Relaxed surfaces of W2Re3N8O2H5 (Cm)

Miller indices refer to the conventional cell with roughly a = 24.6 Å, b = 2.8 Å, c = 5.2 Å, beta = 90.6°. A slab's termination, or an adsorbate's site, needn't be the most stable one. Unless it was free, the lattice is the bulk crystal's, which may come from another functional.

A (10 0 1) slab (25 H, 40 N, 10 O, 15 Re and 10 W atoms), relaxed in r2SCAN+rVV10 with the first 35 atoms held:
100
Lattice="2.8342 0 0 1.4171 29.0498 0 0 0 24.7852" pbc="T T F"
O 1.417 1.866 10.726
O 1.417 13.505 10.72
N 2.834 7.695 10.752
N 2.834 19.323 10.764
N 1.417 25.107 10.76
N 1.417 4.04 11.815
N 2.834 9.903 11.806
N 1.417 15.672 11.814
N 2.834 21.535 11.804
N 1.417 27.316 11.806
W 2.834 2.577 12.035
Re 1.417 8.444 12.003
W 2.834 14.208 12.029
Re 1.417 20.085 12
Re 2.834 25.852 12.018
H 1.417 4.979 12.229
H 1.417 16.611 12.226
H 2.834 10.847 12.28
H 2.834 22.496 12.256
H 1.417 28.258 12.286
O 1.417 6.602 12.943
O 1.417 18.24 12.937
N 2.834 0.792 12.977
N 2.834 12.43 12.969
N 2.834 24.058 12.981
N 2.834 3.001 14.023
N 1.417 8.775 14.033
N 2.834 14.638 14.023
N 1.417 20.407 14.031
N 2.834 26.271 14.022
Re 1.417 1.537 14.235
Re 1.417 13.179 14.22
W 2.834 18.943 14.246
Re 1.417 24.82 14.218
W 2.834 7.312 14.252
H 1.417 5.718 5.523
H 2.834 23.105 5.496
N 2.834 22.704 6.432
N 1.417 5.309 6.455
H 1.417 18.639 6.819
H 2.834 1.297 6.904
H 2.834 13.017 7.035
N 2.834 0.299 7.126
N 1.417 17.657 7.094
N 2.834 12.003 7.189
W 2.834 4.777 7.72
Re 1.417 10.779 7.699
W 1.417 22.187 7.703
Re 2.834 28.145 7.68
Re 2.834 16.503 7.765
N 2.834 3.004 8.432
N 1.417 20.412 8.436
O 1.417 8.846 8.491
N 2.834 14.657 8.451
O 2.834 26.232 8.505
N 2.834 5.235 9.605
N 1.417 11 9.645
N 1.417 22.666 9.586
N 2.834 28.409 9.624
N 2.834 16.84 9.652
Re 1.417 3.723 9.787
W 2.834 9.51 9.791
Re 1.417 15.344 9.771
Re 2.834 21.143 9.79
W 1.417 26.921 9.794
H 1.417 0.308 10.045
H 1.417 11.942 10.076
H 2.834 6.706 10.345
H 2.834 18.347 10.336
H 1.417 24.122 10.345
H 1.417 9.734 14.401
H 1.417 21.365 14.391
H 2.834 3.965 14.479
H 2.834 15.599 14.475
H 2.834 27.298 14.453
O 1.417 11.341 15.133
O 1.417 23.001 15.145
N 2.834 28.696 15.113
N 2.834 5.435 15.162
N 2.834 17.105 15.15
N 1.417 1.736 16.345
N 1.417 13.545 16.264
N 2.834 19.213 16.338
N 1.417 25.21 16.255
Re 2.834 0.255 16.408
Re 1.417 6.033 16.436
N 2.834 7.544 16.382
Re 1.417 17.728 16.44
W 2.834 12.009 16.546
W 2.834 23.679 16.555
H 1.417 14.472 16.689
H 1.417 26.148 16.664
H 1.417 2.634 16.832
H 2.834 20.101 16.831
H 2.834 8.398 16.931
N 1.417 11.406 17.631
N 1.417 23.086 17.644
O 1.417 16.603 17.732
O 1.417 28.142 17.665
N 1.417 5.053 17.81

A (010) slab (40 H, 64 N, 16 O, 24 Re and 16 W atoms), relaxed in r2SCAN+rVV10:
160
Lattice="5.2285 0 0 -0.3321 24.6374 0 0 0 24.6596" pbc="T T F"
N 1.02 11.352 7.318
N 0.98 16.296 7.305
N 3.924 21.289 7.31
W 5.221 0.187 7.409
N 4.056 1.545 7.363
N 1.27 1.622 7.372
W 5.055 5.152 7.433
N 3.874 6.481 7.434
N 1.105 6.555 7.358
H 2.046 11.333 7.437
O 3.786 16.216 7.436
H 2.01 16.284 7.391
N 1.067 21.282 7.391
O 3.818 11.297 7.465
Re -0.2 14.812 7.531
Re 4.952 19.849 7.466
H 2.284 1.546 7.573
H 2.124 6.487 7.556
Re 5.057 9.897 7.581
H 2.047 21.142 7.67
Re 0.009 2.468 8.745
W 5.049 12.346 8.711
W -0.221 17.265 8.668
N 3.823 18.846 8.734
N 1.024 18.858 8.726
H 2.069 18.91 8.75
Re -0.18 22.183 8.716
N 1.141 4.148 8.755
H 2.166 4.14 8.777
O 3.968 4.053 8.798
Re 5.109 7.43 8.794
N 1.114 9.017 8.842
N 1.083 13.909 8.79
N 3.817 13.895 8.828
H 2.143 13.995 8.83
O 3.767 23.761 8.761
N 0.952 23.866 8.752
H 1.977 23.851 8.787
N 3.878 9.003 8.903
H 2.176 9.054 8.873
N 0.989 16.421 10.146
H 2.016 16.399 10.143
N 3.823 21.327 10.142
W 0.04 0.006 10.184
N 4.063 1.622 10.179
N 1.255 1.657 10.167
H 2.311 1.682 10.171
W 5.159 4.937 10.215
N 3.946 6.549 10.238
N 1.141 6.579 10.188
H 2.196 6.605 10.195
O 3.884 11.447 10.226
N 1.043 11.503 10.179
H 2.069 11.476 10.176
Re -0.17 14.717 10.228
O 3.831 16.373 10.172
Re -0.212 19.671 10.181
N 1.011 21.342 10.15
H 2.07 21.336 10.17
Re -0.113 9.799 10.286
Re 0.025 2.43 11.606
N 1.178 4.13 11.629
H 2.204 4.119 11.625
O 3.986 4.062 11.643
W -0.147 12.318 11.631
N 1.088 13.936 11.634
H 2.142 13.976 11.62
W -0.211 17.252 11.586
N 1.019 18.864 11.601
H 2.077 18.906 11.601
N 3.8 18.856 11.589
Re -0.225 22.122 11.565
N 0.931 23.826 11.611
H 1.957 23.807 11.613
O 3.74 23.76 11.589
Re -0.069 7.361 11.654
N 1.152 9.003 11.67
H 2.211 9.012 11.658
N 3.947 8.999 11.704
N 3.877 13.928 11.654
W 0.019 -0.001 13.029
N 1.254 1.618 13.025
N 4.043 1.609 13.006
H 2.308 1.657 13.039
N 1.097 11.507 13.049
H 2.123 11.488 13.047
N 1.012 16.449 13.031
H 2.038 16.437 13.035
O 3.82 16.38 13.016
Re -0.235 19.679 13.005
N 0.986 21.322 12.99
H 2.045 21.331 13.001
N 3.781 21.317 12.956
W -0.045 4.933 13.074
N 1.185 6.545 13.059
N 3.966 6.537 13.071
H 2.243 6.588 13.059
Re -0.059 9.804 13.094
O 3.906 11.441 13.07
Re -0.141 14.749 13.053
Re -0.004 2.399 14.432
W 4.993 17.256 14.444
N 3.78 18.867 14.421
Re -0.279 22.117 14.373
O 3.717 23.765 14.433
N 1.155 4.103 14.514
H 2.182 4.08 14.517
O 3.997 4.054 14.487
Re -0.046 7.352 14.479
N 1.177 9.024 14.509
H 2.236 9.017 14.49
N 3.989 9.008 14.518
W -0.126 12.324 14.476
N 3.897 13.941 14.48
N 1.089 13.976 14.493
H 2.144 14.001 14.489
N 0.975 18.897 14.471
H 2.03 18.924 14.465
N 0.877 23.821 14.481
H 1.903 23.795 14.483
N 3.983 1.576 15.832
H 2.309 1.676 15.83
N 0.948 21.336 15.818
N 3.712 21.322 15.756
H 2.01 21.373 15.786
W 5.215 0.027 15.949
N 1.249 1.59 15.87
N 1.19 6.54 15.934
N 3.99 6.528 15.925
H 2.235 6.591 15.91
Re -0.014 9.864 15.943
O 3.933 11.443 15.899
N 1.118 11.547 15.907
H 2.143 11.533 15.872
Re -0.157 14.786 15.915
O 3.801 16.372 15.861
N 0.975 16.467 15.905
H 2 16.459 15.883
Re 4.943 19.749 15.866
W -0.055 4.946 15.992
H 2.213 8.823 16.99
Re -0.034 2.493 17.129
H 2.118 13.865 17.087
H 1.958 18.805 17.104
Re 4.891 22.215 17.078
O 3.952 3.898 17.224
Re 5.118 7.53 17.193
W 4.889 17.47 17.226
N 3.708 18.799 17.226
O 3.652 23.616 17.194
H 1.88 23.652 17.223
H 2.176 3.965 17.269
N 1.233 8.964 17.268
N 4.09 8.97 17.349
W 5.055 12.506 17.251
N 1.104 13.941 17.287
N 3.89 13.863 17.297
N 0.939 18.874 17.302
N 0.854 23.671 17.342
N 1.146 3.978 17.354

A (401) slab (15 H, 24 N, 6 O, 9 Re and 6 W atoms), relaxed in r2SCAN+rVV10 with the first 23 atoms held:
60
Lattice="2.8342 0 0 1.4171 16.2665 0 0 0 26.2644" pbc="T T F"
H 2.834 3.662 10.975
N 2.834 10.196 10.952
W 1.417 15.896 11.33
N 1.417 13.882 11.46
N 1.417 1.054 11.728
H 2.834 10.888 11.757
W 2.834 6.832 12.121
N 2.834 4.825 12.252
H 1.417 1.742 12.489
N 1.417 8.256 12.524
Re 2.834 14.047 12.912
N 2.834 12.017 13.058
H 1.417 8.944 13.284
N 1.417 15.47 13.317
Re 1.417 4.997 13.699
O 1.417 2.931 13.805
N 2.834 6.408 14.117
H 1.417 16.134 14.141
Re 1.417 12.207 14.498
O 1.417 10.14 14.599
H 2.834 7.076 14.935
N 2.834 13.61 14.912
W 2.834 3.044 15.289
H 1.416 4.36 5.996
H 2.835 14.35 5.998
N 2.835 13.534 6.607
N 1.416 3.932 6.92
N 1.418 10.559 7.431
W 1.418 12.486 7.484
W 2.834 3.299 8.137
N 2.834 1.404 8.24
H 2.834 7.943 8.349
Re 2.835 10.683 8.958
N 2.834 8.642 9.087
N 1.418 12.152 9.389
Re 1.417 1.552 9.751
O 2.834 15.751 9.864
N 2.834 3.018 10.137
O 1.417 6.745 10.631
Re 1.417 8.783 10.552
H 1.417 13.167 10.681
N 2.834 1.039 15.403
N 1.417 4.478 15.699
N 2.834 8.182 16.117
W 2.834 10.252 16.082
H 2.834 14.702 16.081
H 1.417 5.153 16.464
N 1.417 11.672 16.525
Re 1.417 1.168 16.856
N 2.834 15.349 16.935
H 1.417 12.388 17.247
N 2.834 2.584 17.289
Re 1.417 8.2 17.546
H 2.834 3.174 18.115
N 2.834 9.583 18.09
O 1.417 6.616 18.219
Re 1.417 15.482 18.383
N 1.417 0.577 18.832
H 2.834 10.187 18.906
O 1.417 14.137 19.444

A (401) slab (15 H, 24 N, 6 O, 9 Re and 6 W atoms), relaxed in r2SCAN+rVV10 with the first 23 atoms held:
60
Lattice="2.8342 0 0 1.4171 16.2665 0 0 0 26.2644" pbc="T T F"
H 2.834 3.662 10.975
N 2.834 10.196 10.952
W 1.417 15.896 11.33
N 1.417 13.882 11.46
N 1.417 1.054 11.728
H 2.834 10.888 11.757
W 2.834 6.832 12.121
N 2.834 4.825 12.252
H 1.417 1.742 12.489
N 1.417 8.256 12.524
Re 2.834 14.047 12.912
N 2.834 12.017 13.058
H 1.417 8.944 13.284
N 1.417 15.47 13.317
Re 1.417 4.997 13.699
O 1.417 2.931 13.805
N 2.834 6.408 14.117
H 1.417 16.134 14.141
Re 1.417 12.207 14.498
O 1.417 10.14 14.599
H 2.834 7.076 14.935
N 2.834 13.61 14.912
W 2.834 3.044 15.289
H 1.417 4.383 6.011
H 2.834 14.357 6
N 2.834 13.541 6.609
N 1.417 3.942 6.928
N 1.417 10.566 7.433
W 1.417 12.494 7.485
W 2.834 3.294 8.139
N 2.834 1.4 8.238
H 2.834 7.945 8.349
Re 2.834 10.685 8.959
N 2.834 8.643 9.088
N 1.417 12.154 9.39
Re 1.417 1.55 9.751
O 2.834 15.751 9.864
N 2.834 3.019 10.136
O 1.417 6.745 10.631
Re 1.417 8.783 10.553
H 1.417 13.166 10.681
N 2.834 1.041 15.405
N 1.417 4.476 15.7
N 2.834 8.176 16.095
W 2.834 10.239 16.081
H 2.834 14.695 16.073
H 1.417 5.151 16.468
N 1.417 11.66 16.524
Re 1.417 1.163 16.852
N 2.834 15.346 16.929
H 1.417 12.374 17.248
N 2.834 2.58 17.287
Re 1.417 8.168 17.519
H 2.834 3.176 18.108
O 1.417 6.563 18.148
N 2.834 9.548 18.077
Re 1.417 15.475 18.376
N 1.417 0.554 18.812
H 2.834 10.145 18.897
O 1.417 14.112 19.417

A (100) slab (5 H, 8 N, 2 O, 3 Re and 2 W atoms), relaxed in r2SCAN+rVV10 with the first 8 atoms held:
20
Lattice="2.8342 0 0 0 5.2285 0 0 0 26.24" pbc="T T F"
N 1.417 1.148 11.441
H 1.417 2.209 11.442
N 1.417 3.932 11.436
Re 0 5.147 12.233
N 0 1.071 13.936
H 0 2.096 13.911
O 0 3.873 13.864
W 1.417 5.065 14.752
W 0 5.063 7.437
N 0 1.135 8.916
H 0 2.188 8.948
N 0 3.91 8.932
Re 1.417 5.144 9.817
N 1.417 3.892 16.296
N 1.417 0.997 16.362
H 1.417 2.034 16.442
Re 0 4.986 17.384
O 0 3.692 18.541
N 0 1.081 18.578
H 0 2.13 18.633
